Relaxed structures: In0.4375Ga0.5625As/In0.5625Al0.4375As on In0.375Al0.625As(001)

Each layer is strained to the substrate's lattice, and an alloy is one quasirandom cell.

A superlattice of the two layers (Al11As48Ga14In23), relaxed in r2SCAN:
96
Lattice="8.235 0 0 0 8.235 0 0 0 35.4865" pbc="T T T"
Ga 4.151 4.151 0.731
In 8.203 4.153 0.745
In 8.204 8.195 0.706
Ga 4.152 8.201 0.775
As 2.167 4.203 2.157
As 2.138 8.15 2.181
As 6.067 4.133 2.262
As 6.1 8.222 2.285
Ga 6.122 2.076 3.648
Ga 2.111 6.162 3.622
In 2.102 2.073 3.669
Ga 6.13 6.163 3.658
As 0.007 6.094 4.958
As 8.119 2.155 5.07
As 4.116 6.178 5.086
As 4.227 2.055 5.198
Ga 4.144 4.152 6.51
Ga 8.192 4.162 6.49
Ga 4.155 8.199 6.519
In 8.2 8.205 6.515
As 2.059 4.12 7.826
As 2.168 0.004 7.921
As 6.158 4.227 7.944
As 6.067 8.135 8.036
In 2.127 2.088 9.476
In 6.122 2.086 9.481
In 2.116 6.153 9.472
Ga 6.12 6.159 9.476
As 8.13 6.181 10.854
As 0.009 2.051 10.971
As 4.225 6.153 11.057
As 4.123 2.077 11.176
Ga 4.158 4.151 12.522
In 8.2 4.154 12.482
Ga 4.157 8.198 12.488
In 8.2 8.194 12.508
As 2.15 4.229 13.919
As 2.173 8.122 13.928
As 6.062 0.004 14.041
As 6.089 4.112 14.034
In 2.115 2.064 15.39
Ga 6.111 2.065 15.434
Ga 2.122 6.169 15.408
Ga 6.122 6.17 15.402
As 8.229 6.19 16.692
As 8.143 2.037 16.797
As 4.135 6.092 16.867
As 4.201 2.14 16.973
In 8.199 4.148 18.319
Al 4.152 4.147 18.377
In 4.151 8.2 18.433
In 8.194 8.196 18.377
As 2.141 4.21 19.78
As 6.093 4.134 19.893
As 2.039 8.144 19.955
As 6.19 8.227 20.068
Al 6.168 2.115 21.337
Al 2.065 6.119 21.32
In 2.065 2.115 21.362
Al 6.168 6.126 21.35
As 0.004 6.056 22.702
As 4.112 6.069 22.713
As 4.235 2.158 22.831
As 8.117 2.165 22.819
Al 8.203 4.149 24.251
Al 4.148 4.151 24.25
In 4.15 8.195 24.251
In 8.195 8.194 24.253
As 2.058 4.122 25.568
As 6.176 4.234 25.681
As 2.063 0.004 25.784
As 6.163 8.13 25.898
In 2.075 2.13 27.274
In 6.164 2.125 27.272
In 2.073 6.113 27.278
Al 6.165 6.117 27.273
As 8.124 6.139 28.726
As 0.002 2.079 28.843
As 4.231 6.042 28.782
As 4.119 2.18 28.898
Al 4.152 4.149 30.346
In 4.152 8.196 30.287
In 8.193 8.191 30.349
In 8.196 4.148 30.41
As 2.185 4.237 31.806
As 6.041 4.113 31.925
As 2.083 8.118 31.86
As 6.14 0.006 31.978
In 2.124 2.072 33.292
Al 6.114 2.069 33.334
Al 2.123 6.165 33.317
Al 6.125 6.168 33.302
As 8.231 6.153 34.563
As 8.145 2.075 34.676
As 4.141 6.188 34.787
As 4.207 2.048 34.897
